Relaxed structures: Pm-3m CsPbBr3(100) on P4/nmm SrTiN2(001)

2 cells of CsPbBr3(100) on 5 of SrTiN2(001), with [01-1] along [120]; the film is strained by +4.2% and +4.2% in the plane and −1.2% along its normal. The learned potential PET-MAD placed the film on the substrate, for up to three pairs of terminations. DFT then relaxed up to 6 Å on each side of the interface, with the rest of the substrate held and the rest of the film rigid, and the same atoms of each slab alone.

The interface (24 Br, 8 Cs, 60 N, 8 Pb, 30 Sr and 30 Ti atoms), relaxed in r2SCAN+rVV10:
160
Lattice="3.877 7.7541 0 -7.7541 3.877 0 0 0 57.6" pbc="T T F"
Sr -3.87 1.942 6.888
Sr 0.007 1.942 6.888
Sr -3.87 5.819 6.888
Sr 0.007 5.819 6.888
Sr -3.87 9.696 6.888
N -5.812 3.877 7.045
N -1.935 3.877 7.045
N -5.812 7.754 7.045
N -1.935 7.754 7.045
N 1.942 7.754 7.045
Ti -5.814 3.88 8.86
Ti -1.937 3.88 8.86
Ti 1.94 3.88 8.86
Ti -1.937 7.757 8.86
Ti 1.941 7.757 8.86
N -0.002 0.002 9.52
N -1.942 1.941 9.522
N -3.879 3.879 9.52
N -0.002 3.879 9.52
N -5.819 5.818 9.522
N -1.942 5.818 9.522
N 1.935 5.818 9.522
N -3.879 7.756 9.52
N -0.002 7.756 9.52
N -1.942 9.695 9.522
Ti -3.877 1.94 10.178
Ti 0 1.94 10.178
Ti -3.877 5.817 10.178
Ti 0 5.817 10.178
Ti -3.877 9.694 10.178
N -3.877 1.939 12.006
N 0 1.938 12.006
N -3.877 5.816 12.006
N 0 5.816 12.006
N -3.877 9.693 12.006
Sr -5.816 3.877 12.113
Sr -1.939 3.877 12.113
Sr 1.939 3.877 12.113
Sr -1.939 7.754 12.113
Sr 1.938 7.754 12.113
Sr -3.877 1.939 14.603
Sr 0 1.938 14.603
Sr -3.877 5.816 14.603
Sr 0 5.816 14.603
Sr -3.877 9.693 14.603
N -5.816 3.877 14.709
N -1.939 3.877 14.709
N 1.939 3.877 14.709
N -1.939 7.754 14.709
N 1.938 7.754 14.709
Ti -5.816 3.877 16.537
Ti -1.939 3.877 16.537
Ti 1.939 3.877 16.537
Ti -1.939 7.754 16.537
Ti 1.938 7.754 16.537
N 0 0 17.204
N -1.939 1.938 17.204
N -3.877 3.877 17.204
N 0 3.877 17.204
N -5.816 5.816 17.204
N -1.939 5.816 17.204
N 1.939 5.816 17.204
N -3.877 7.754 17.204
N 0 7.754 17.204
N -1.939 9.693 17.204
Ti -3.877 1.939 17.87
Ti 0 1.938 17.87
Ti -3.877 5.816 17.87
Ti 0 5.816 17.87
Ti -3.877 9.693 17.87
N -3.877 1.939 19.698
N 0 1.938 19.698
N -3.877 5.816 19.698
N 0 5.816 19.698
N -3.877 9.693 19.698
Sr -5.816 3.877 19.805
Sr -1.939 3.877 19.805
Sr 1.939 3.877 19.805
Sr -1.939 7.754 19.805
Sr 1.938 7.754 19.805
Sr -3.877 1.939 22.295
Sr 0 1.938 22.295
Sr -3.877 5.816 22.295
Sr 0 5.816 22.295
Sr -3.877 9.693 22.295
N -5.816 3.877 22.401
N -1.939 3.877 22.401
N 1.939 3.877 22.401
N -1.939 7.754 22.401
N 1.938 7.754 22.401
Ti -5.811 3.886 24.226
Ti -1.937 3.874 24.224
Ti 1.935 3.87 24.232
Ti 1.947 7.746 24.218
Ti -1.938 7.752 24.22
N 0.005 7.747 24.822
N -1.935 9.703 24.812
N -1.914 1.936 24.874
N -0.002 3.846 24.902
N -7.741 3.893 24.908
N -3.876 3.915 24.905
N -1.966 5.807 24.874
N 1.948 5.799 24.871
N -3.881 7.719 24.886
N -5.805 5.817 25.007
Ti -3.862 1.938 25.488
Ti -0.027 5.815 25.509
Ti -3.854 9.672 25.531
Ti -0.004 1.917 25.607
Ti -3.859 5.837 25.614
N -3.877 1.942 27.261
N -0.033 5.831 27.286
N -3.826 9.668 27.317
N -0.053 1.898 27.479
Sr -5.801 3.776 27.456
Sr -1.92 3.83 27.532
Sr 1.914 4.005 27.487
N -3.849 5.824 27.522
Sr 1.872 7.65 27.515
Sr -1.698 7.881 27.732
Pb -3.689 5.98 29.852
Pb -0.2 1.596 30.027
Br -5.36 3.695 30.431
Br 0.998 7.936 30.355
Br 1.884 3.937 30.46
Br -1.625 3.991 30.603
Br -0.299 1.187 33.123
Br -2.253 6.898 33.093
Cs -3.956 2.412 33.484
Cs 1.39 4.81 33.813
Pb -0.371 0.903 36.017
Br -1.34 3.81 36.017
Br -5.217 5.749 36.017
Pb -2.31 6.718 36.017
Br 0.598 7.687 36.017
Br -3.279 9.626 36.017
Br -0.371 0.903 38.921
Cs -4.248 2.841 38.921
Cs 1.568 4.78 38.921
Br -2.31 6.718 38.921
Pb -0.371 0.903 41.825
Br -1.34 3.81 41.825
Br -5.217 5.749 41.825
Pb -2.31 6.718 41.825
Br 0.598 7.687 41.825
Br -3.279 9.626 41.825
Br -0.371 0.903 44.729
Cs -4.248 2.841 44.729
Cs 1.568 4.78 44.729
Br -2.31 6.718 44.729
Br -1.345 3.8 47.643
Br -5.226 5.742 47.642
Br 0.589 7.68 47.642
Br -3.283 9.615 47.643
Pb -0.382 0.904 47.789
Pb -2.32 6.719 47.789
Cs -4.242 2.841 49.943
Cs 1.574 4.78 49.943
Br -0.4 0.891 50.65
Br -2.338 6.707 50.65

The strained slab of Pm-3m CsPbBr3(100) alone (24 Br, 8 Cs and 8 Pb atoms), relaxed in r2SCAN+rVV10:
40
Lattice="3.877 7.7541 0 -7.7541 3.877 0 0 0 33.6" pbc="T T F"
Br 0.157 7.233 6.625
Pb 2.787 8.187 6.627
Pb -3.06 6.201 6.692
Br -3.838 8.903 6.912
Br -1.868 3.112 7.167
Br -5.627 5.231 7.415
Cs 1.028 4.373 9.403
Br -2.276 6.265 9.382
Br 2.881 7.715 9.383
Cs -0.921 9.849 9.409
Br -1.84 3.265 12.343
Br -5.717 5.203 12.343
Pb -2.809 6.173 12.343
Br 0.099 7.142 12.343
Pb 3.007 8.111 12.343
Br -3.778 9.081 12.343
Cs 1.068 4.234 15.246
Br -2.809 6.173 15.246
Br 3.007 8.111 15.246
Cs -0.87 10.05 15.246
Br -1.84 3.265 18.15
Br -5.717 5.203 18.15
Pb -2.809 6.173 18.15
Br 0.099 7.142 18.15
Pb 3.007 8.111 18.15
Br -3.778 9.081 18.15
Cs 1.068 4.234 21.054
Br -2.809 6.173 21.054
Br 3.007 8.111 21.054
Cs -0.87 10.05 21.054
Br -1.844 3.254 23.969
Br -5.726 5.196 23.967
Br 0.09 7.135 23.967
Br -3.783 9.07 23.969
Pb -2.82 6.174 24.114
Pb 2.996 8.112 24.114
Cs 1.074 4.234 26.268
Cs -0.864 10.05 26.268
Br -2.838 6.161 26.975
Br 2.978 8.1 26.975

The interface (24 Br, 8 Cs, 60 N, 8 Pb, 30 Sr and 30 Ti atoms), relaxed in r2SCAN+rVV10:
160
Lattice="3.877 7.7541 0 -7.7541 3.877 0 0 0 57.6" pbc="T T F"
Sr -3.87 1.942 6.871
Sr 0.007 1.942 6.871
Sr -3.87 5.819 6.871
Sr 0.007 5.819 6.871
Sr -3.87 9.696 6.871
N -5.812 3.877 7.028
N -1.935 3.877 7.028
N -5.812 7.754 7.028
N -1.935 7.754 7.028
N 1.942 7.754 7.028
Ti -5.814 3.88 8.844
Ti -1.937 3.88 8.844
Ti 1.94 3.88 8.844
Ti -1.937 7.757 8.844
Ti 1.941 7.757 8.844
N -0.002 0.002 9.504
N -1.942 1.941 9.506
N -3.879 3.879 9.504
N -0.002 3.879 9.504
N -5.819 5.818 9.506
N -1.942 5.818 9.506
N 1.935 5.818 9.506
N -3.879 7.756 9.504
N -0.002 7.756 9.504
N -1.942 9.695 9.506
Ti -3.877 1.94 10.161
Ti 0 1.94 10.161
Ti -3.877 5.817 10.161
Ti 0 5.817 10.161
Ti -3.877 9.694 10.161
N -3.877 1.939 11.99
N 0 1.938 11.99
N -3.877 5.816 11.99
N 0 5.816 11.99
N -3.877 9.693 11.99
Sr -5.816 3.877 12.096
Sr -1.939 3.877 12.096
Sr 1.939 3.877 12.096
Sr -1.939 7.754 12.096
Sr 1.938 7.754 12.096
Sr -3.877 1.939 14.586
Sr 0 1.938 14.586
Sr -3.877 5.816 14.586
Sr 0 5.816 14.586
Sr -3.877 9.693 14.586
N -5.816 3.877 14.693
N -1.939 3.877 14.693
N 1.939 3.877 14.693
N -1.939 7.754 14.693
N 1.938 7.754 14.693
Ti -5.816 3.877 16.521
Ti -1.939 3.877 16.521
Ti 1.939 3.877 16.521
Ti -1.939 7.754 16.521
Ti 1.938 7.754 16.521
N 0 0 17.187
N -1.939 1.938 17.187
N -3.877 3.877 17.187
N 0 3.877 17.187
N -5.816 5.816 17.187
N -1.939 5.816 17.187
N 1.939 5.816 17.187
N -3.877 7.754 17.187
N 0 7.754 17.187
N -1.939 9.693 17.187
Ti -3.877 1.939 17.854
Ti 0 1.938 17.854
Ti -3.877 5.816 17.854
Ti 0 5.816 17.854
Ti -3.877 9.693 17.854
N -3.877 1.939 19.682
N 0 1.938 19.682
N -3.877 5.816 19.682
N 0 5.816 19.682
N -3.877 9.693 19.682
Sr -5.816 3.877 19.788
Sr -1.939 3.877 19.788
Sr 1.939 3.877 19.788
Sr -1.939 7.754 19.788
Sr 1.938 7.754 19.788
Sr -3.877 1.939 22.278
Sr 0 1.938 22.278
Sr -3.877 5.816 22.278
Sr 0 5.816 22.278
Sr -3.877 9.693 22.278
N -5.816 3.877 22.385
N -1.939 3.877 22.385
N 1.939 3.877 22.385
N -1.939 7.754 22.385
N 1.938 7.754 22.385
Ti -5.814 3.88 24.194
Ti -1.937 3.878 24.207
Ti 1.939 3.881 24.212
Ti -1.936 7.754 24.209
Ti 1.938 7.754 24.212
N -1.939 9.697 24.849
N 0.003 0.005 24.862
N -1.938 1.94 24.876
N -3.877 3.878 24.861
N 0 3.887 24.879
N -5.812 5.818 24.866
N -1.926 5.815 24.873
N 1.932 5.818 24.895
N 0.001 7.744 24.886
N -3.873 7.759 24.87
Ti 0.007 1.951 25.533
Ti -3.861 5.817 25.523
Ti -3.878 9.703 25.531
Ti -0.009 9.684 25.525
Ti -0.002 5.813 25.582
N 0.034 1.947 27.341
Sr -5.797 3.899 27.347
N -3.861 5.791 27.328
N -3.844 9.739 27.339
N -0.043 9.711 27.329
N -0.014 5.804 27.418
Sr -1.969 3.827 27.488
Sr -5.771 7.732 27.53
Sr -1.979 7.778 27.527
Sr 1.953 7.777 27.509
Br -2.088 1.059 30.507
Br -4.285 7.922 30.463
Cs -0.033 5.633 31.088
Cs -6.535 3.401 31.195
Br -3.259 4.495 33.093
Pb -2.282 1.591 33.345
Pb -4.223 7.393 33.316
Br 0.627 2.584 33.398
Br -1.313 8.397 33.452
Br 2.558 6.434 33.747
Br -2.255 1.581 36.306
Cs -6.132 3.52 36.306
Cs -0.316 5.458 36.306
Br -4.193 7.397 36.306
Pb -2.255 1.581 39.21
Br 0.653 2.551 39.21
Br -3.224 4.489 39.21
Br 2.592 6.428 39.21
Pb -4.193 7.397 39.21
Br -1.286 8.366 39.21
Br -2.255 1.581 42.114
Cs -6.132 3.52 42.114
Cs -0.316 5.458 42.114
Br -4.193 7.397 42.114
Pb -2.255 1.581 45.018
Br 0.653 2.551 45.018
Br -3.224 4.489 45.018
Br 2.592 6.428 45.018
Pb -4.193 7.397 45.018
Br -1.286 8.366 45.018
Br -1.995 1.427 47.982
Cs -6.17 3.548 47.987
Cs -0.354 5.487 47.987
Br -3.934 7.243 47.982
Br 0.745 2.634 50.346
Br -3.228 4.352 50.346
Br 2.588 6.29 50.346
Br -1.193 8.45 50.346
Pb -2.445 1.671 50.735
Pb -4.384 7.486 50.735

The strained slab of Pm-3m CsPbBr3(100) alone (24 Br, 8 Cs and 8 Pb atoms), relaxed in r2SCAN+rVV10:
40
Lattice="3.877 7.7541 0 -7.7541 3.877 0 0 0 33.6" pbc="T T F"
Br -3.6 7.602 6.661
Br 1.044 9.152 6.659
Cs -6.012 3.216 7.362
Cs -0.41 5.792 7.36
Br 0.655 2.577 9.25
Pb -2.266 1.599 9.473
Pb -4.178 7.421 9.471
Br -3.233 4.496 9.615
Br 2.612 6.441 9.616
Br -1.271 8.372 9.96
Br -2.237 1.608 12.512
Cs -6.114 3.546 12.512
Cs -0.298 5.485 12.512
Br -4.175 7.423 12.512
Pb -2.237 1.608 15.416
Br 0.671 2.577 15.416
Br -3.206 4.516 15.416
Br 2.609 6.454 15.416
Pb -4.175 7.423 15.416
Br -1.268 8.393 15.416
Br -2.237 1.608 18.32
Cs -6.114 3.546 18.32
Cs -0.298 5.485 18.32
Br -4.175 7.423 18.32
Pb -2.237 1.608 21.224
Br 0.671 2.577 21.224
Br -3.206 4.516 21.224
Br 2.609 6.454 21.224
Pb -4.175 7.423 21.224
Br -1.268 8.393 21.224
Br -1.978 1.454 24.188
Cs -6.152 3.575 24.192
Cs -0.336 5.513 24.192
Br -3.916 7.27 24.188
Br 0.763 2.66 26.551
Br -3.21 4.378 26.551
Br 2.606 6.317 26.551
Br -1.175 8.476 26.551
Pb -2.427 1.697 26.941
Pb -4.366 7.513 26.941
